Relaxed point defects in CaDy4Pd2Bi (I4/mcm)

Each is one defect in a periodic cell, named by the atoms that it adds and removes. Nearby atoms may have rearranged, and its site needn't be the most stable one. Unless it was free, the lattice is the bulk crystal's, which may come from another functional.

One interstitial H atom (Bi2Ca2Dy8HPd4), relaxed in r2SCAN with the lattice free:
17
Lattice="-7.8318 0 0 0 -7.8318 0 3.9159 3.9159 6.794" pbc="T T T"
Pd -2.866 -6.8 0.01
Pd -6.782 -4.973 0.002
Ca -3.91 -3.929 0.006
Pd -1.039 -2.884 0.002
Pd -4.955 -1.057 0.01
Ca -7.826 -0.013 0.006
Dy -5.116 -6.638 1.912
Dy -1.194 -5.128 1.896
Dy -6.626 -2.729 1.896
Dy -2.704 -1.219 1.912
Bi -3.91 -3.929 3.403
H -3.91 -0.013 3.403
Bi 0.006 -0.013 3.403
Dy -1.194 -2.729 4.91
Dy 2.715 -1.219 4.894
Dy -2.704 1.193 4.894
Dy 1.205 2.703 4.91
